Relaxed structures from a DFT study of these cases:
- the reaction [C2H3O2]* + MoCl5 → Cl* + [C2H3O2]MoCl4 at a full inhibitor layer of acetic acid (bound by AcOH + NH2* → C2H3O2* + NH3; 4.3 per nm²), less one molecule per cell, on amorphous Si3N4 with 4.3 NH2 and 4.3 NH per nm²
- the reaction N-H* + MoCl5 → N-MoCl4* + HCl at a full inhibitor layer of acetic acid (bound by AcOH + NH2* → C2H3O2* + NH3; 4.3 per nm²), less one molecule per cell, on amorphous Si3N4 with 4.3 NH2 and 4.3 NH per nm²
- MoCl5 adsorbed on a full inhibitor layer of acetic acid (bound by AcOH + NH2* → C2H3O2* + NH3; 4.3 per nm²) on amorphous Si3N4 with 4.3 NH2 and 4.3 NH per nm²
- MoCl5 adsorbed on a full inhibitor layer of acetic acid (bound by AcOH + NH2* → C2H3O2* + NH3; 4.3 per nm²), less one molecule per cell, on amorphous Si3N4 with 4.3 NH2 and 4.3 NH per nm²
- the reaction [C2H3O2]* + MoCl5 → Cl* + [C2H3O2]MoCl4 at a full inhibitor layer of acetic acid (bound by AcOH + NH2* → C2H3O2* + NH3; 4.3 per nm²) on amorphous Si3N4 with 4.3 NH2 and 4.3 NH per nm²
- the reaction N-H* + MoCl5 → N-MoCl4* + HCl at a full inhibitor layer of acetic acid (bound by AcOH + NH2* → C2H3O2* + NH3; 4.3 per nm²) on amorphous Si3N4 with 4.3 NH2 and 4.3 NH per nm²

They can include metastable forms and reference structures, such as a clean host or a free molecule. Learned potentials proposed many of the starting structures, and made any amorphous part.

A slab (C8H32N42O8Si31), relaxed in r2SCAN+rVV10 with the first 39 atoms held:
121
Lattice="10.7284 0 0 0.5929 10.8538 0 0 0 25" pbc="T T F"
H 2.188 4.547 6
H 5.754 2.33 6.18
H 10.494 4.261 6.169
H 3.997 7.335 6.398
H 6.981 8.052 6.418
H 3.483 2.948 6.589
H 6.258 10.457 6.727
H 5.228 4.859 6.786
Si 1.007 4.577 6.898
H 1.956 8.568 7.009
H 10.335 1.802 7.179
N 3.734 6.919 7.282
Si 5.192 1.868 7.478
N 3.711 2.662 7.536
N 8.811 6.255 7.483
H 2.967 10.382 7.474
N 5.474 0.144 7.553
H 8.732 0.884 7.606
H 11.187 8.916 7.608
N 0.959 6.191 7.706
Si 7.428 7.49 7.714
N 8.138 0.096 7.828
Si 4.791 5.75 7.882
Si 2.231 7.385 7.867
N 10.335 8.554 8.019
N 1.193 3.546 8.275
Si 10.277 6.88 8.401
N 3.258 10.443 8.433
Si 10.619 2.415 8.501
N 6.178 6.616 8.522
Si 6.697 0.455 8.707
N 6.376 2.136 8.839
Si 2.889 3.427 8.774
Si 9.291 9.658 8.783
Si 8.696 4.95 8.914
N 7.897 8.588 8.904
N 9.094 3.269 8.985
N 3.942 4.813 9.137
N 2.371 7.853 9.543
Si 2.26 0.797 9.614
N 0.538 1.14 9.564
Si 3.48 9.263 9.637
Si 7.494 3.032 9.833
N 9.801 5.959 9.785
N 7.271 4.74 9.885
N 3.085 2.263 9.992
N 4.977 8.644 10.03
Si 6.637 8.918 10.037
Si 6.421 6.199 10.213
N 7.107 10.53 10.345
N 9.646 10.512 10.317
Si 3.931 5.092 10.829
N 3.407 10.562 10.812
Si 10.522 0.264 10.902
Si 1.959 7.075 11.106
N 7.044 7.586 11.08
N 5.008 6.292 11.235
N 2.3 5.344 11.275
Si 10.027 5.751 11.449
N 7.766 2.458 11.454
Si 8.429 10.322 11.514
Si 3.666 2.452 11.611
N 4.656 3.796 11.635
Si 4.696 7.941 11.64
N 0.951 9.682 11.63
N 11.102 7.057 11.747
N 10.519 4.111 11.81
N 3.028 7.997 12.148
N 4.74 1.256 12.188
N 10.48 1.365 12.269
Si 9.415 2.775 12.297
Si 1.441 4.228 12.304
Si 4.365 10.706 12.262
Si 10.63 8.565 12.444
N 8.947 8.847 12.381
Si 6.443 1.725 12.486
N 2.213 2.698 12.544
N 8.709 6.003 12.502
Si 7.927 7.484 12.508
H 4.903 4.104 12.573
N 5.266 9.282 12.609
N 7.397 0.383 12.891
Si 2.128 9.36 12.858
Si 1.279 1.392 13.193
H 8.595 5.319 13.248
N 2.927 10.836 13.32
H 5.559 9.151 13.567
H 7.84 10.705 13.736
O 6.247 2.767 13.796
N 9.012 3.296 13.882
O 1.322 4.894 13.873
O 6.928 7.518 13.859
N 0.857 8.787 13.887
O 3.52 5.262 14.163
H 9.816 3.633 14.397
H 8.468 2.686 14.474
C 2.382 5.296 14.582
H 0.94 8.098 14.619
O 0.737 1.749 14.737
C 5.875 2.277 15.005
C 7.177 7.031 15.098
O 5.756 1.093 15.215
O 8.253 6.608 15.439
H 5.153 6.519 15.469
O 2.664 2.446 15.677
H 4.867 4.008 15.661
C 1.497 2.158 15.772
C 5.682 3.369 16.003
H 6.585 3.983 16.047
C 2.021 5.78 15.955
C 5.948 7.097 15.95
H 5.605 8.133 16.015
H 0.955 5.977 16.055
H 2.605 6.669 16.193
H 2.309 4.999 16.663
H 10.625 2.973 16.915
H 6.157 6.712 16.945
C 0.692 2.235 17.035
H 5.446 2.947 16.975
H 0.209 1.276 17.223
H 1.33 2.511 17.87

A slab (C8Cl5H32MoN42O8Si31, net moment 1 μB), relaxed in r2SCAN+rVV10 with the first 39 atoms held:
127
Lattice="10.7284 0 0 0.5929 10.8538 0 0 0 27.5" pbc="T T F"
H 2.188 4.547 6
H 5.754 2.33 6.18
H 10.494 4.261 6.169
H 3.997 7.335 6.398
H 6.981 8.052 6.417
H 3.483 2.948 6.589
H 6.258 10.457 6.727
H 5.228 4.859 6.786
Si 1.007 4.577 6.898
H 1.956 8.568 7.009
H 10.335 1.802 7.178
N 3.734 6.919 7.282
Si 5.192 1.868 7.478
N 3.711 2.662 7.536
N 8.811 6.255 7.483
H 2.967 10.382 7.474
N 5.474 0.144 7.553
H 8.732 0.884 7.605
H 11.187 8.916 7.608
N 0.959 6.191 7.706
Si 7.428 7.49 7.714
N 8.138 0.096 7.828
Si 4.791 5.75 7.882
Si 2.231 7.385 7.867
N 10.335 8.554 8.019
N 1.193 3.546 8.275
Si 10.277 6.88 8.401
N 3.258 10.443 8.433
Si 10.619 2.415 8.501
N 6.178 6.616 8.522
Si 6.697 0.455 8.707
N 6.376 2.136 8.839
Si 2.889 3.427 8.774
Si 9.291 9.658 8.783
Si 8.696 4.95 8.914
N 7.897 8.588 8.904
N 9.094 3.269 8.985
N 3.942 4.813 9.137
N 2.371 7.853 9.543
Si 2.252 0.792 9.623
N 0.537 1.137 9.573
Si 3.464 9.275 9.632
Si 7.481 3.03 9.849
N 9.803 5.968 9.79
N 7.271 4.747 9.881
N 3.091 2.252 9.977
N 4.969 8.668 9.976
Si 6.621 8.964 9.989
Si 6.396 6.184 10.209
N 7.119 10.549 10.32
N 9.683 10.478 10.318
Si 3.906 5.076 10.825
N 3.377 10.537 10.821
Si 10.544 0.257 10.939
Si 1.925 7.057 11.063
N 2.265 5.345 11.225
N 4.976 6.278 11.201
N 6.852 7.671 11.157
N 7.719 2.457 11.469
Si 10.007 5.751 11.466
Si 8.432 10.313 11.487
Si 3.663 2.451 11.598
N 4.656 3.793 11.623
Si 4.914 7.951 11.584
N 1.001 9.681 11.725
N 11.096 7.062 11.769
N 10.517 4.135 11.863
N 4.711 1.234 12.153
N 3.015 7.912 12.213
N 10.441 1.388 12.265
Si 9.366 2.792 12.333
Si 1.445 4.252 12.329
N 8.92 8.809 12.274
Si 4.294 10.72 12.299
N 8.628 6.009 12.422
Si 10.593 8.58 12.383
Si 6.409 1.667 12.505
N 2.21 2.717 12.504
Si 7.878 7.496 12.534
H 4.929 4.106 12.554
N 5.179 9.298 12.647
N 7.365 0.317 12.861
H 3.188 7.231 12.972
H 8.449 5.293 13.131
Si 2.124 9.349 13.131
Si 1.237 1.464 13.19
N 2.262 0.063 13.325
H 5.675 9.248 13.527
N 8.866 3.341 13.848
O 3.678 5.489 13.815
H 7.951 10.69 13.751
O 6.185 2.595 13.886
O 1.522 4.885 13.903
O 6.999 7.633 13.929
N 0.641 8.809 13.946
H 7.944 3.215 14.23
H 9.56 3.568 14.542
C 2.683 5.248 14.48
O 6.701 5.478 14.508
O 0.634 2.01 14.633
C 6.672 6.636 14.822
O 5.485 0.778 15.02
C 5.713 1.962 15.012
Cl 3.035 8.521 15.153
Cl 9.962 6.553 15.449
O 2.573 2.256 15.731
C 1.375 2.376 15.708
H 5.18 3.846 15.831
Mo 11.06 8.64 15.79
Cl 8.942 9.515 15.939
C 2.663 5.325 15.96
H 5.697 8.073 16.071
C 5.591 2.895 16.164
C 6.315 7.18 16.158
H 2.934 4.339 16.343
H 1.68 5.587 16.335
H 3.399 6.05 16.29
H 10.917 3.967 16.441
H 6.596 3.106 16.543
H 5.817 6.414 16.746
H 7.245 7.473 16.651
C 0.52 2.98 16.775
Cl 1.034 10.611 16.759
H 4.988 2.437 16.94
H 10.365 2.365 16.936
H 1.084 3.088 17.697
Cl 1.089 7.667 17.762

A slab (C8Cl4H31MoN42O8Si31, net moment 1 μB), relaxed in r2SCAN+rVV10 with the first 39 atoms held:
125
Lattice="10.7284 0 0 0.5929 10.8538 0 0 0 27.5" pbc="T T F"
H 2.188 4.547 6
H 5.754 2.33 6.18
H 10.494 4.261 6.169
H 3.997 7.335 6.398
H 6.981 8.052 6.417
H 3.483 2.948 6.589
H 6.258 10.457 6.727
H 5.228 4.859 6.786
Si 1.007 4.577 6.898
H 1.956 8.568 7.009
H 10.335 1.802 7.178
N 3.734 6.919 7.282
Si 5.192 1.868 7.478
N 3.711 2.662 7.536
N 8.811 6.255 7.483
H 2.967 10.382 7.474
N 5.474 0.144 7.553
H 8.732 0.884 7.605
H 11.187 8.916 7.608
N 0.959 6.191 7.706
Si 7.428 7.49 7.714
N 8.138 0.096 7.828
Si 4.791 5.75 7.882
Si 2.231 7.385 7.867
N 10.335 8.554 8.019
N 1.193 3.546 8.275
Si 10.277 6.88 8.401
N 3.258 10.443 8.433
Si 10.619 2.415 8.501
N 6.178 6.616 8.522
Si 6.697 0.455 8.707
N 6.376 2.136 8.839
Si 2.889 3.427 8.774
Si 9.291 9.658 8.783
Si 8.696 4.95 8.914
N 7.897 8.588 8.904
N 9.094 3.269 8.985
N 3.942 4.813 9.137
N 2.371 7.853 9.543
Si 2.258 0.795 9.616
N 0.536 1.141 9.57
Si 3.479 9.261 9.631
Si 7.489 3.034 9.845
N 9.809 5.959 9.789
N 7.27 4.742 9.88
N 3.089 2.257 9.984
N 4.972 8.642 10.024
Si 6.63 8.92 10.026
Si 6.419 6.199 10.213
N 7.107 10.528 10.333
N 9.649 10.51 10.319
Si 3.936 5.088 10.831
N 3.398 10.551 10.811
Si 10.513 0.286 10.914
Si 1.968 7.063 11.106
N 7.03 7.595 11.076
N 5.007 6.294 11.237
N 2.303 5.343 11.27
N 7.753 2.476 11.478
Si 10.031 5.733 11.454
Si 8.421 10.308 11.504
Si 3.676 2.454 11.6
N 4.67 3.795 11.63
Si 4.704 7.944 11.639
N 0.937 9.684 11.647
N 10.534 4.11 11.837
N 0.385 7.046 11.768
N 3.023 7.998 12.15
N 4.746 1.252 12.159
N 10.479 1.373 12.286
Si 9.398 2.777 12.341
Si 1.456 4.235 12.327
Si 4.371 10.713 12.257
Si 10.615 8.546 12.416
N 8.946 8.83 12.366
Si 6.441 1.706 12.506
N 2.226 2.701 12.527
N 8.679 5.982 12.459
Si 7.914 7.472 12.501
H 4.899 4.101 12.576
N 5.254 9.284 12.611
Si 2.157 9.377 12.834
N 7.378 0.346 12.869
Si 1.29 1.414 13.19
N 2.33 0.001 13.295
H 8.569 5.356 13.251
H 5.628 9.19 13.545
H 7.882 10.702 13.742
O 6.209 2.673 13.863
N 8.954 3.154 13.934
O 1.409 4.861 13.906
O 6.984 7.59 13.885
N 0.856 8.799 13.904
O 3.623 5.206 14.094
H 8.025 3.449 14.19
H 9.661 3.519 14.556
C 2.522 5.156 14.601
O 0.773 1.778 14.735
O 7.076 5.538 14.813
C 6.656 6.666 14.826
C 5.818 2.07 15.025
O 5.664 0.874 15.1
Cl 9.862 6.987 15.346
H 4.783 7.491 15.354
O 2.788 2.286 15.595
C 1.61 2.09 15.754
H 5.078 3.895 15.797
C 5.728 7.241 15.843
Mo 11.119 8.851 15.761
Cl 9.793 10.621 15.84
C 5.663 3.043 16.14
C 2.279 5.418 16.055
Cl 2.608 9.301 16.142
H 6.141 8.167 16.248
H 1.238 5.291 16.336
H 2.599 6.433 16.299
H 6.649 3.428 16.411
H 2.91 4.735 16.625
H 5.546 6.522 16.636
H 10.623 2.563 16.946
H 5.194 2.552 16.987
C 0.893 2.147 17.065
H 0.773 1.126 17.435
H 1.475 2.712 17.788
Cl 11.081 8.117 17.997

A slab (C8H32N42O8Si31), relaxed in r2SCAN+rVV10 with the first 39 atoms held:
121
Lattice="10.7284 0 0 0.5929 10.8538 0 0 0 25" pbc="T T F"
H 2.188 4.547 6
H 5.754 2.33 6.18
H 10.494 4.261 6.169
H 3.997 7.335 6.398
H 6.981 8.052 6.418
H 3.483 2.948 6.589
H 6.258 10.457 6.727
H 5.228 4.859 6.786
Si 1.007 4.577 6.898
H 1.956 8.568 7.009
H 10.335 1.802 7.179
N 3.734 6.919 7.282
Si 5.192 1.868 7.478
N 3.711 2.662 7.536
N 8.811 6.255 7.483
H 2.967 10.382 7.474
N 5.474 0.144 7.553
H 8.732 0.884 7.606
H 11.187 8.916 7.608
N 0.959 6.191 7.706
Si 7.428 7.49 7.714
N 8.138 0.096 7.828
Si 4.791 5.75 7.882
Si 2.231 7.385 7.867
N 10.335 8.554 8.019
N 1.193 3.546 8.275
Si 10.277 6.88 8.401
N 3.258 10.443 8.433
Si 10.619 2.415 8.501
N 6.178 6.616 8.522
Si 6.697 0.455 8.707
N 6.376 2.136 8.839
Si 2.889 3.427 8.774
Si 9.291 9.658 8.783
Si 8.696 4.95 8.914
N 7.897 8.588 8.904
N 9.094 3.269 8.985
N 3.942 4.813 9.137
N 2.371 7.853 9.543
Si 2.26 0.797 9.615
N 0.539 1.139 9.562
Si 3.48 9.262 9.636
Si 7.495 3.032 9.833
N 9.801 5.962 9.784
N 7.271 4.74 9.884
N 3.078 2.267 9.999
N 4.977 8.644 10.028
Si 6.637 8.919 10.036
Si 6.421 6.198 10.213
N 7.106 10.53 10.345
N 9.645 10.518 10.314
Si 3.931 5.091 10.828
N 3.409 10.561 10.811
Si 10.524 0.263 10.898
Si 1.959 7.073 11.106
N 7.038 7.588 11.082
N 5.009 6.289 11.234
N 2.303 5.343 11.28
Si 10.03 5.748 11.447
N 7.766 2.457 11.452
Si 8.429 10.321 11.512
Si 3.663 2.454 11.617
N 4.653 3.798 11.64
Si 4.7 7.939 11.637
N 0.955 9.675 11.612
N 10.523 4.106 11.795
N 11.104 7.055 11.753
N 3.031 7.994 12.145
N 4.743 1.258 12.183
N 10.486 1.359 12.268
Si 9.419 2.775 12.299
Si 1.437 4.231 12.31
Si 4.372 10.706 12.259
Si 10.632 8.568 12.441
N 8.952 8.846 12.368
Si 6.448 1.723 12.485
N 8.705 5.995 12.492
Si 7.933 7.484 12.501
N 2.221 2.705 12.573
H 4.911 4.108 12.574
N 5.267 9.279 12.61
Si 2.133 9.361 12.839
N 7.396 0.378 12.889
Si 1.277 1.397 13.207
H 8.581 5.299 13.226
N 2.931 10.834 13.314
H 5.554 9.147 13.57
H 7.879 10.71 13.747
O 6.262 2.761 13.8
N 9.026 3.292 13.885
O 1.282 4.916 13.86
O 6.947 7.51 13.868
N 0.859 8.816 13.88
O 3.47 5.204 14.282
H 9.856 3.602 14.379
H 8.567 2.625 14.492
C 2.31 5.274 14.632
H 0.921 8.153 14.638
O 0.861 1.832 14.747
C 5.825 2.283 14.986
C 7.426 7.314 15.119
O 5.582 1.112 15.171
O 8.602 7.191 15.356
H 5.013 4.128 15.637
C 0.272 1.135 15.768
H 5.506 6.654 15.772
H 2.368 10.479 15.778
C 5.707 3.368 16.006
C 1.868 5.736 15.99
H 0.871 6.174 15.958
O 9.857 1.329 16.073
H 6.68 3.848 16.13
C 6.319 7.29 16.127
H 5.919 8.303 16.233
H 2.595 6.428 16.408
C 1.218 0.23 16.492
H 1.818 4.858 16.64
H 1.95 0.848 17.018
H 5.366 2.958 16.952
H 6.694 6.953 17.089
H 1.267 10.468 17.202

A slab (C8Cl5H32MoN42O8Si31, net moment 1.4 μB), relaxed in r2SCAN+rVV10 with the first 39 atoms held:
127
Lattice="10.7284 0 0 0.5929 10.8538 0 0 0 27.5" pbc="T T F"
H 2.188 4.547 6
H 5.754 2.33 6.18
H 10.494 4.261 6.169
H 3.997 7.335 6.398
H 6.981 8.052 6.417
H 3.483 2.948 6.589
H 6.258 10.457 6.727
H 5.228 4.859 6.786
Si 1.007 4.577 6.898
H 1.956 8.568 7.009
H 10.335 1.802 7.178
N 3.734 6.919 7.282
Si 5.192 1.868 7.478
N 3.711 2.662 7.536
N 8.811 6.255 7.483
H 2.967 10.382 7.474
N 5.474 0.144 7.553
H 8.732 0.884 7.605
H 11.187 8.916 7.608
N 0.959 6.191 7.706
Si 7.428 7.49 7.714
N 8.138 0.096 7.828
Si 4.791 5.75 7.882
Si 2.231 7.385 7.867
N 10.335 8.554 8.019
N 1.193 3.546 8.275
Si 10.277 6.88 8.401
N 3.258 10.443 8.433
Si 10.619 2.415 8.501
N 6.178 6.616 8.522
Si 6.697 0.455 8.707
N 6.376 2.136 8.839
Si 2.889 3.427 8.774
Si 9.291 9.658 8.783
Si 8.696 4.95 8.914
N 7.897 8.588 8.904
N 9.094 3.269 8.985
N 3.942 4.813 9.137
N 2.371 7.853 9.543
Si 2.263 0.796 9.615
N 0.544 1.147 9.575
Si 3.476 9.255 9.631
Si 7.49 3.032 9.841
N 9.798 5.963 9.786
N 7.266 4.744 9.876
N 3.084 2.264 9.988
N 4.98 8.636 10.013
Si 6.642 8.923 10.04
Si 6.423 6.2 10.223
N 7.113 10.531 10.341
N 9.651 10.527 10.307
Si 3.932 5.088 10.828
N 3.429 10.553 10.802
Si 10.523 0.272 10.911
Si 1.966 7.068 11.108
N 7.024 7.596 11.103
N 5.005 6.291 11.229
N 2.304 5.339 11.272
N 7.753 2.478 11.47
Si 10.031 5.75 11.451
Si 8.438 10.306 11.506
Si 3.673 2.454 11.6
N 4.662 3.799 11.639
Si 4.707 7.938 11.643
N 0.968 9.686 11.616
N 10.521 4.109 11.804
N 0.385 7.05 11.75
N 4.751 1.253 12.132
N 3.037 7.996 12.14
N 10.477 1.369 12.294
Si 9.405 2.789 12.313
Si 1.44 4.232 12.31
N 8.984 8.837 12.324
Si 4.384 10.708 12.259
Si 10.653 8.565 12.438
Si 6.44 1.698 12.492
N 2.224 2.702 12.546
N 8.7 5.998 12.492
Si 7.955 7.497 12.507
H 4.902 4.106 12.579
N 5.262 9.28 12.602
Si 2.143 9.363 12.849
N 7.343 0.319 12.865
Si 1.292 1.396 13.204
H 8.572 5.294 13.22
N 2.938 10.842 13.293
H 5.69 9.191 13.511
H 7.566 0.027 13.807
O 6.237 2.647 13.864
N 8.973 3.322 13.88
O 1.303 4.913 13.859
O 7.056 7.633 13.927
N 0.87 8.81 13.877
O 3.505 5.133 14.237
H 8.341 2.769 14.443
H 9.768 3.591 14.448
C 2.358 5.212 14.625
H 0.923 8.154 14.641
O 5.168 1.014 15.006
C 5.605 2.137 14.962
C 7.691 7.835 15.108
Cl 0.886 1.849 15.179
O 8.88 7.658 15.238
O 7.992 0.703 15.67
H 4.978 4.014 15.715
C 1.959 5.614 16.011
H 1.023 6.173 16.008
H 6.554 9.389 15.974
C 5.54 3.143 16.061
H 5.819 7.793 16.136
C 6.765 8.331 16.17
H 6.552 3.481 16.294
H 2.757 6.177 16.488
C 8.797 0.793 16.572
H 1.784 4.699 16.585
H 9.885 9.583 16.654
H 5.075 2.706 16.939
O 9.124 1.989 17.053
Cl 8.975 4.958 17.093
H 7.232 8.241 17.147
C 10.106 10.496 17.202
H 11.179 10.689 17.205
H 9.784 10.402 18.243
Mo 9.318 3.259 18.509
Cl 0.658 2.468 18.866
Cl 7.543 2.263 19.463
Cl 9.529 4.698 20.295

A slab (C6ClH29N42O6Si31), relaxed in r2SCAN+rVV10 with the first 39 atoms held:
115
Lattice="10.7284 0 0 0.5929 10.8538 0 0 0 27.5" pbc="T T F"
H 2.188 4.547 6
H 5.754 2.33 6.18
H 10.494 4.261 6.169
H 3.997 7.335 6.398
H 6.981 8.052 6.417
H 3.483 2.948 6.589
H 6.258 10.457 6.727
H 5.228 4.859 6.786
Si 1.007 4.577 6.898
H 1.956 8.568 7.009
H 10.335 1.802 7.178
N 3.734 6.919 7.282
Si 5.192 1.868 7.478
N 3.711 2.662 7.536
N 8.811 6.255 7.483
H 2.967 10.382 7.474
N 5.474 0.144 7.553
H 8.732 0.884 7.605
H 11.187 8.916 7.608
N 0.959 6.191 7.706
Si 7.428 7.49 7.714
N 8.138 0.096 7.828
Si 4.791 5.75 7.882
Si 2.231 7.385 7.867
N 10.335 8.554 8.019
N 1.193 3.546 8.275
Si 10.277 6.88 8.401
N 3.258 10.443 8.433
Si 10.619 2.415 8.501
N 6.178 6.616 8.522
Si 6.697 0.455 8.707
N 6.376 2.136 8.839
Si 2.889 3.427 8.774
Si 9.291 9.658 8.783
Si 8.696 4.95 8.914
N 7.897 8.588 8.904
N 9.094 3.269 8.985
N 3.942 4.813 9.137
N 2.371 7.853 9.543
Si 2.258 0.796 9.615
N 0.537 1.144 9.571
Si 3.481 9.261 9.636
Si 7.492 3.032 9.836
N 9.799 5.962 9.783
N 7.272 4.741 9.888
N 3.078 2.266 9.996
N 4.979 8.64 10.024
Si 6.638 8.918 10.037
Si 6.422 6.199 10.214
N 7.108 10.53 10.342
N 9.649 10.518 10.317
Si 3.934 5.09 10.829
N 3.41 10.56 10.808
Si 10.523 0.271 10.913
Si 1.965 7.071 11.105
N 7.042 7.587 11.085
N 5.011 6.289 11.239
N 2.305 5.341 11.276
Si 10.031 5.75 11.446
N 7.757 2.457 11.459
Si 8.432 10.316 11.511
Si 3.664 2.451 11.612
N 4.657 3.794 11.638
Si 4.703 7.941 11.635
N 0.956 9.687 11.631
N 11.108 7.057 11.738
N 10.524 4.104 11.785
N 3.034 7.995 12.146
N 4.74 1.254 12.178
N 10.48 1.372 12.289
Si 9.408 2.787 12.302
Si 1.436 4.227 12.3
Si 4.367 10.703 12.256
Si 10.637 8.563 12.437
N 8.955 8.844 12.371
Si 6.442 1.709 12.485
N 8.724 6.009 12.51
Si 7.934 7.483 12.511
N 2.22 2.701 12.566
H 4.906 4.102 12.575
N 5.268 9.283 12.603
N 7.391 0.367 12.888
Si 2.133 9.357 12.857
Si 1.282 1.39 13.218
H 8.607 5.319 13.255
N 2.932 10.833 13.312
H 5.596 9.166 13.551
H 7.85 10.689 13.735
O 6.237 2.718 13.829
N 8.975 3.35 13.85
O 1.279 4.91 13.853
O 6.97 7.573 13.88
N 0.862 8.779 13.881
O 3.472 5.171 14.24
H 8.22 2.948 14.376
H 9.738 3.614 14.456
C 2.319 5.221 14.623
H 0.957 8.092 14.614
C 5.758 2.196 14.989
C 6.943 6.847 15.026
O 5.563 1.012 15.136
Cl 0.826 1.823 15.187
O 7.785 6.041 15.326
H 4.848 6.858 15.282
H 4.808 3.971 15.638
C 5.731 7.184 15.838
C 5.538 3.252 16.02
C 1.916 5.596 16.017
H 0.931 6.062 16.038
H 5.661 8.263 15.984
H 6.463 3.81 16.182
H 2.668 6.237 16.472
H 1.85 4.672 16.598
H 5.769 6.674 16.797
H 5.189 2.801 16.945

A molecule (C2Cl4H3MoO2, net moment 1 μB), relaxed in r2SCAN+rVV10:
12
C2Cl4H3MoO2
C -1.778 0.602 -1.197
C -0.59 0.205 -0.412
O -0.68 -0.245 0.777
O 0.596 0.285 -0.863
H -2.449 -0.254 -1.283
H -1.484 0.953 -2.181
H -2.315 1.384 -0.659
Mo 1.407 -0.474 0.942
Cl 1.204 -1.26 3.027
Cl 1.137 -2.592 0.05
Cl 1.48 1.709 1.707
Cl 3.471 -0.314 0.093
